Relaxed structures from a DFT study of these cases:
- RuO4 adsorbed on a full inhibitor layer of ethanethiol (bound by EtSH → C2H5S* + ½ H2; 6.1 per nm²) on bare Cu(111)
- the reaction [C2H4S]H* + RuO4 → [C2H4S]ORuO2(OH)* at a full inhibitor layer of ethanethiol (bound by EtSH → C2H5S* + ½ H2; 6.1 per nm²) on bare Cu(111)
- RuO4 adsorbed on a full inhibitor layer of ethanethiol (bound by EtSH → C2H5S* + ½ H2; 6.1 per nm²), less one molecule per cell, on bare Cu(111)
- the reaction RuO4 → RuO3* + O* at a full inhibitor layer of ethanethiol (bound by EtSH → C2H5S* + ½ H2; 6.1 per nm²), less one molecule per cell, on bare Cu(111)

They can include metastable forms and reference structures, such as a clean host or a free molecule. Learned potentials proposed many of the starting structures, and made any amorphous part.

A slab (C16Cu108H40O4RuS8), relaxed in r2SCAN+rVV10 with the first 54 atoms held:
177
Lattice="13.0813 0 0 -6.5407 11.3288 0 0 0 25" pbc="T T F"
Cu 2.907 0 6
Cu 7.267 0 6
Cu 11.628 0 6
Cu 0.727 1.259 6
Cu 5.087 1.259 6
Cu 9.448 1.259 6
Cu -1.454 2.518 6
Cu 2.907 2.518 6
Cu 7.267 2.518 6
Cu 0.727 3.776 6
Cu 5.087 3.776 6
Cu 9.448 3.776 6
Cu -1.454 5.035 6
Cu 2.907 5.035 6
Cu 7.267 5.035 6
Cu -3.634 6.294 6
Cu 0.727 6.294 6
Cu 5.087 6.294 6
Cu -1.454 7.553 6
Cu 2.907 7.553 6
Cu 7.267 7.553 6
Cu -3.634 8.811 6
Cu 0.727 8.811 6
Cu 5.087 8.811 6
Cu -5.814 10.07 6
Cu -1.453 10.07 6
Cu 2.907 10.07 6
Cu 1.454 0 8.056
Cu 5.814 0 8.056
Cu 10.174 0 8.056
Cu -0.727 1.259 8.056
Cu 3.634 1.259 8.056
Cu 7.994 1.259 8.056
Cu 1.454 2.518 8.056
Cu 5.814 2.518 8.056
Cu 10.174 2.518 8.056
Cu -0.727 3.776 8.056
Cu 3.634 3.776 8.056
Cu 7.994 3.776 8.056
Cu -2.907 5.035 8.056
Cu 1.454 5.035 8.056
Cu 5.814 5.035 8.056
Cu -0.727 6.294 8.056
Cu 3.634 6.294 8.056
Cu 7.994 6.294 8.056
Cu -2.907 7.553 8.056
Cu 1.454 7.553 8.056
Cu 5.814 7.553 8.056
Cu -5.087 8.811 8.056
Cu -0.727 8.811 8.056
Cu 3.634 8.811 8.056
Cu -2.907 10.07 8.056
Cu 1.454 10.07 8.056
Cu 5.814 10.07 8.056
Cu 8.718 0.002 10.113
Cu 13.073 0.005 10.066
Cu 6.51 1.228 10.113
Cu 10.888 1.265 10.113
Cu -0.001 2.518 10.096
Cu 4.358 2.515 10.104
Cu 8.703 2.524 10.073
Cu 6.524 3.744 10.111
Cu 2.185 3.764 10.103
Cu 10.909 3.759 10.115
Cu 0.003 5.04 10.104
Cu 4.353 5.02 10.13
Cu 8.722 5.02 10.103
Cu -2.166 6.284 10.148
Cu 2.182 6.296 10.104
Cu 6.525 6.283 10.083
Cu 4.357 7.517 10.101
Cu 8.731 7.53 10.083
Cu 0.004 7.553 10.145
Cu -2.172 8.775 10.125
Cu 2.173 8.806 10.133
Cu 6.522 8.819 10.091
Cu -4.359 10.06 10.109
Cu -0.015 10.067 10.087
Cu 4.34 10.074 10.065
Cu -2.204 11.29 10.132
Cu 2.186 1.227 10.163
Cu 7.311 0.009 12.146
Cu 5.056 1.212 12.139
Cu 0.734 1.253 12.136
Cu 9.438 1.304 12.147
Cu 7.198 2.452 12.13
Cu 2.885 2.577 12.145
Cu 0.725 3.747 12.109
Cu 9.477 3.763 12.13
Cu 7.235 4.93 12.115
Cu 2.941 5.063 12.15
Cu 7.205 7.649 12.095
Cu -3.6 8.743 12.107
Cu 5.068 8.814 12.086
Cu 7.197 10.108 12.091
Cu 5.056 11.301 12.093
Cu -1.442 2.529 12.206
Cu 5.093 3.74 12.216
Cu -1.434 4.972 12.153
Cu -3.58 6.259 12.208
Cu 5.105 6.31 12.202
Cu 0.739 6.375 12.16
Cu 2.908 7.551 12.169
Cu 0.727 8.865 12.183
Cu -1.463 9.999 12.161
Cu 2.915 10.154 12.161
Cu -1.432 7.518 12.257
Cu -3.667 11.209 12.325
O 7.881 6.322 13.157
S -0.687 1.229 13.909
S 3.692 1.487 13.915
S 8.555 2.625 13.904
S 1.501 5.157 13.861
S 3.706 8.91 13.904
S -4.511 9.615 13.926
S -0.093 10.366 13.97
O -1.445 4.502 14.051
S 4.993 5.057 14.087
O -1.235 7.342 14.158
Ru -2.376 5.974 14.475
H 5.708 9.79 14.916
H 0.875 2.654 15.036
H 6.968 6.108 14.993
H 8.459 0.552 15.095
H 5.338 2.739 15.126
H 5.566 8.037 15.139
H 10.085 1.271 15.159
H 7.023 4.377 15.214
H 0.279 8.337 15.172
C 5.03 8.985 15.203
C 9.018 1.473 15.272
C 0.37 1.736 15.34
C 6.375 5.251 15.301
H 2.284 6.904 15.289
H -2.674 8.973 15.302
H 1.696 9.415 15.256
H 1.113 0.943 15.448
C 4.741 1.865 15.385
C 0.612 9.359 15.351
H 5.398 1 15.493
C 1.999 5.87 15.491
C -3.473 9.701 15.452
H -3.039 10.701 15.48
O 9.435 6.073 15.57
H 2.896 5.32 15.777
H 0.001 6.306 16.201
H -1.202 2.73 16.427
H 3.231 2.971 16.466
C 0.887 5.75 16.51
C -0.475 1.931 16.58
C 3.877 2.101 16.607
C 8.69 2.112 16.606
H -4.748 8.389 16.593
C 4.412 9.219 16.566
H 3.875 10.17 16.593
H 7.616 2.283 16.709
H 9.196 3.074 16.717
H 0.594 4.709 16.657
C 5.812 5.404 16.699
C -4.32 9.39 16.668
C 0.134 9.888 16.688
H 12.07 1.016 16.846
H 3.244 1.238 16.824
H 5.162 6.279 16.776
H 3.711 8.424 16.831
H -0.954 9.843 16.772
H -5.131 10.113 16.783
H 0.448 10.922 16.849
H 5.234 4.531 17.009
H 5.198 9.247 17.327
H 9.012 1.457 17.421
H 0.166 2.203 17.425
H 6.64 5.534 17.403
H 4.51 2.281 17.481
H 1.232 6.147 17.47
H 0.559 9.278 17.491
H -3.7 9.428 17.57

A slab (C16Cu108H40O4RuS8), relaxed in r2SCAN+rVV10 with the first 54 atoms held:
177
Lattice="13.0813 0 0 -6.5407 11.3288 0 0 0 25" pbc="T T F"
Cu 2.907 0 6
Cu 7.267 0 6
Cu 11.628 0 6
Cu 0.727 1.259 6
Cu 5.087 1.259 6
Cu 9.448 1.259 6
Cu -1.454 2.518 6
Cu 2.907 2.518 6
Cu 7.267 2.518 6
Cu 0.727 3.776 6
Cu 5.087 3.776 6
Cu 9.448 3.776 6
Cu -1.454 5.035 6
Cu 2.907 5.035 6
Cu 7.267 5.035 6
Cu -3.634 6.294 6
Cu 0.727 6.294 6
Cu 5.087 6.294 6
Cu -1.454 7.553 6
Cu 2.907 7.553 6
Cu 7.267 7.553 6
Cu -3.634 8.811 6
Cu 0.727 8.811 6
Cu 5.087 8.811 6
Cu -5.814 10.07 6
Cu -1.453 10.07 6
Cu 2.907 10.07 6
Cu 1.454 0 8.056
Cu 5.814 0 8.056
Cu 10.174 0 8.056
Cu -0.727 1.259 8.056
Cu 3.634 1.259 8.056
Cu 7.994 1.259 8.056
Cu 1.454 2.518 8.056
Cu 5.814 2.518 8.056
Cu 10.174 2.518 8.056
Cu -0.727 3.776 8.056
Cu 3.634 3.776 8.056
Cu 7.994 3.776 8.056
Cu -2.907 5.035 8.056
Cu 1.454 5.035 8.056
Cu 5.814 5.035 8.056
Cu -0.727 6.294 8.056
Cu 3.634 6.294 8.056
Cu 7.994 6.294 8.056
Cu -2.907 7.553 8.056
Cu 1.454 7.553 8.056
Cu 5.814 7.553 8.056
Cu -5.087 8.811 8.056
Cu -0.727 8.811 8.056
Cu 3.634 8.811 8.056
Cu -2.907 10.07 8.056
Cu 1.454 10.07 8.056
Cu 5.814 10.07 8.056
Cu 2.177 1.243 10.126
Cu 6.517 1.227 10.123
Cu 10.876 1.247 10.093
Cu 0 2.507 10.09
Cu 4.365 2.524 10.099
Cu 8.705 2.519 10.073
Cu 6.534 3.745 10.121
Cu 10.916 3.746 10.127
Cu 2.172 3.772 10.084
Cu -0.012 5.045 10.102
Cu 4.358 5.019 10.121
Cu 8.728 5.02 10.107
Cu -2.177 6.27 10.077
Cu 2.18 6.301 10.107
Cu 6.532 6.278 10.094
Cu 0.031 7.543 10.096
Cu 4.37 7.519 10.108
Cu -4.358 7.551 10.098
Cu -2.207 8.819 10.107
Cu 2.174 8.808 10.134
Cu 6.525 8.805 10.128
Cu -0.008 10.048 10.112
Cu -4.373 10.059 10.119
Cu 4.352 10.068 10.085
Cu -2.189 11.307 10.11
Cu 2.167 11.325 10.128
Cu 6.533 11.319 10.122
Cu -1.442 7.561 12.01
Cu 5.069 1.259 12.14
Cu 9.414 1.289 12.148
Cu 2.895 2.65 12.1
Cu 9.491 3.746 12.131
Cu 0.664 3.759 12.092
Cu 7.275 4.933 12.129
Cu 2.946 5.091 12.117
Cu 2.929 7.537 12.144
Cu 7.224 7.566 12.133
Cu 5.078 8.815 12.135
Cu 5.014 11.316 12.126
Cu 0.794 1.291 12.16
Cu 7.222 2.449 12.152
Cu 11.644 2.459 12.179
Cu 5.123 3.765 12.22
Cu -1.475 4.959 12.169
Cu -3.509 6.324 12.157
Cu 0.765 6.259 12.214
Cu 5.112 6.297 12.211
Cu -3.593 8.807 12.223
Cu 0.73 8.81 12.22
Cu -1.461 10.037 12.173
Cu 2.887 10.141 12.156
Cu 7.224 10.102 12.177
Cu -3.649 11.249 12.169
Cu 0.737 11.296 12.19
O 8.045 6.249 13.189
O -0.219 7.41 13.564
S 3.546 1.428 13.804
S -0.597 1.13 13.933
S 8.589 2.63 13.936
S 1.664 4.788 13.913
S 3.567 8.876 13.897
S -4.922 9.237 14.012
O -1.628 4.928 14.121
S 5.048 5.054 14.121
S -0.313 10.628 14.064
Ru -1.799 6.673 14.352
H 9.966 0.973 15.043
H 6.989 6.18 15.023
H 1.478 6.927 15.006
H 8.243 0.561 15.058
H 5.446 9.782 15.084
C 8.963 1.361 15.23
H 5.222 2.45 15.174
H 11.363 2.832 15.237
H 0.03 3.027 15.233
H 7.129 4.441 15.188
H 5.38 8.015 15.207
H -4.779 11.299 15.242
C 6.445 5.282 15.31
H 0.127 8.597 15.273
C 4.793 8.931 15.286
H 1.506 9.695 15.343
C 4.368 1.811 15.412
C -0.774 2.301 15.359
C 1.785 5.944 15.357
C 0.421 9.63 15.435
C -4.373 10.301 15.41
H -3.283 10.34 15.352
O -2.637 7.582 15.483
H 2.856 5.958 15.577
H 4.733 0.85 15.774
H 3.107 3.453 15.983
H -0.104 5.435 16.283
C 3.4 2.475 16.365
H 2.5 1.872 16.502
C 0.958 5.476 16.536
C 8.814 1.978 16.606
C 4.075 9.054 16.614
C -0.681 1.547 16.668
H 9.498 2.817 16.745
C 5.892 5.361 16.72
C -4.842 9.699 16.72
H 3.507 9.985 16.671
H 11.604 0.806 16.764
H 0.273 1.025 16.761
H 7.796 2.344 16.76
H 5.186 6.188 16.83
H 3.383 8.224 16.772
H -4.454 8.687 16.841
H 7.15 9.666 16.772
C -0.079 10.146 16.769
H 1.268 4.489 16.883
H -1.161 10.024 16.852
H 0.165 11.2 16.919
H 5.375 4.443 17.006
H 3.872 2.607 17.343
H 9.027 1.23 17.376
H 6.713 5.525 17.424
H 1.081 6.181 17.364
H 4.804 9.05 17.43
H -0.769 2.248 17.503
H 0.383 9.572 17.578
H -4.483 10.31 17.554

A slab (C16Cu108H40S8), relaxed in r2SCAN+rVV10 with the first 54 atoms held:
172
Lattice="13.0813 0 0 -6.5407 11.3288 0 0 0 25" pbc="T T F"
Cu 2.907 0 6
Cu 7.267 0 6
Cu 11.628 0 6
Cu 0.727 1.259 6
Cu 5.087 1.259 6
Cu 9.448 1.259 6
Cu -1.454 2.518 6
Cu 2.907 2.518 6
Cu 7.267 2.518 6
Cu 0.727 3.776 6
Cu 5.087 3.776 6
Cu 9.448 3.776 6
Cu -1.454 5.035 6
Cu 2.907 5.035 6
Cu 7.267 5.035 6
Cu -3.634 6.294 6
Cu 0.727 6.294 6
Cu 5.087 6.294 6
Cu -1.454 7.553 6
Cu 2.907 7.553 6
Cu 7.267 7.553 6
Cu -3.634 8.811 6
Cu 0.727 8.811 6
Cu 5.087 8.811 6
Cu -5.814 10.07 6
Cu -1.453 10.07 6
Cu 2.907 10.07 6
Cu 1.454 0 8.056
Cu 5.814 0 8.056
Cu 10.174 0 8.056
Cu -0.727 1.259 8.056
Cu 3.634 1.259 8.056
Cu 7.994 1.259 8.056
Cu 1.454 2.518 8.056
Cu 5.814 2.518 8.056
Cu 10.174 2.518 8.056
Cu -0.727 3.776 8.056
Cu 3.634 3.776 8.056
Cu 7.994 3.776 8.056
Cu -2.907 5.035 8.056
Cu 1.454 5.035 8.056
Cu 5.814 5.035 8.056
Cu -0.727 6.294 8.056
Cu 3.634 6.294 8.056
Cu 7.994 6.294 8.056
Cu -2.907 7.553 8.056
Cu 1.454 7.553 8.056
Cu 5.814 7.553 8.056
Cu -5.087 8.811 8.056
Cu -0.727 8.811 8.056
Cu 3.634 8.811 8.056
Cu -2.907 10.07 8.056
Cu 1.454 10.07 8.056
Cu 5.814 10.07 8.056
Cu 2.177 1.239 10.13
Cu 6.509 1.259 10.104
Cu 10.887 1.255 10.1
Cu 0.008 2.523 10.114
Cu 4.357 2.518 10.086
Cu 8.708 2.521 10.086
Cu 2.171 3.747 10.104
Cu 10.907 3.742 10.115
Cu 6.543 3.751 10.107
Cu 0.005 5.026 10.095
Cu 4.362 5.027 10.108
Cu 8.7 5.014 10.12
Cu -2.174 6.297 10.079
Cu 2.176 6.305 10.096
Cu 6.532 6.283 10.086
Cu 0.016 7.532 10.113
Cu 4.362 7.538 10.097
Cu 8.711 7.545 10.087
Cu -2.205 8.808 10.112
Cu 2.164 8.809 10.135
Cu 6.519 8.808 10.122
Cu -0.01 10.05 10.089
Cu -4.367 10.067 10.124
Cu 4.359 10.078 10.097
Cu -2.183 11.291 10.108
Cu 2.19 11.324 10.105
Cu 6.54 11.317 10.136
Cu 11.562 0.01 12.146
Cu 5.062 1.233 12.136
Cu 9.43 1.301 12.138
Cu 2.942 2.593 12.149
Cu 5.106 3.745 12.137
Cu -1.472 5.037 12.095
Cu 2.92 5.043 12.075
Cu -3.617 6.268 12.102
Cu -1.459 7.516 12.102
Cu 2.913 7.498 12.146
Cu 7.247 7.507 12.096
Cu 5.051 8.832 12.142
Cu 0.7 11.323 12.062
Cu 0.791 1.301 12.161
Cu -1.427 2.522 12.175
Cu 7.224 2.469 12.176
Cu 0.743 3.783 12.192
Cu 9.49 3.798 12.165
Cu 7.292 5.021 12.161
Cu 0.735 6.312 12.18
Cu 5.09 6.335 12.164
Cu -3.607 8.765 12.168
Cu 0.736 8.79 12.196
Cu -1.467 10.042 12.184
Cu 7.24 10.087 12.182
Cu 2.872 10.156 12.16
Cu -3.619 11.269 12.174
S -0.578 1.033 13.943
S 3.443 1.339 13.947
S 5.781 5.108 13.946
S 3.462 8.824 13.915
S -5.006 8.896 13.932
S 8.588 2.359 13.987
S 0.808 5.068 14.057
S -0.452 9.341 14.066
H 5.489 2.277 14.849
H 2.964 4.227 14.763
H 2.894 5.997 14.84
H -0.809 7.065 14.804
H -2.317 8.001 14.841
H 7.892 0.208 14.866
H 5.398 0.514 15.084
H 9.625 0.468 15.073
H 10.972 2.457 15.149
C 2.352 5.078 15.073
H 7.484 6.385 15.071
C -1.253 8.021 15.088
H 5.388 7.987 15.09
H 5.324 9.759 15.116
C 8.643 0.935 15.182
C 4.843 1.453 15.163
H -0.457 3.088 15.168
H 7.793 4.636 15.178
C -1.062 2.189 15.304
C 7.034 5.413 15.282
C 4.738 8.847 15.257
H -3.416 10.083 15.292
C -4.473 9.849 15.431
H -5.036 10.784 15.41
C 1.992 4.998 16.544
C 8.397 1.436 16.59
C -0.819 1.533 16.649
C 4.279 1.674 16.553
H 3.719 2.608 16.607
C 6.357 5.37 16.637
C -1.011 8.315 16.555
C 4.053 8.802 16.608
H 7.421 1.918 16.667
H 5.576 6.129 16.717
H 3.46 7.891 16.719
H -4.159 8.109 16.68
C -4.731 9.039 16.684
H 3.383 9.655 16.737
H 11.673 0.62 16.762
H 3.611 0.859 16.842
H 0.235 1.274 16.773
H 1.454 4.074 16.769
H 5.898 4.394 16.816
H 1.361 5.838 16.84
H 0.059 8.375 16.764
H 7.293 8.786 16.779
H 9.156 2.162 16.891
H -1.467 9.262 16.853
H 2.902 5.02 17.152
H -1.436 7.52 17.173
H 8.423 0.601 17.297
H 5.092 1.72 17.285
H 7.091 5.551 17.428
H 4.796 8.826 17.411
H -1.096 2.22 17.454
H -4.439 9.615 17.567
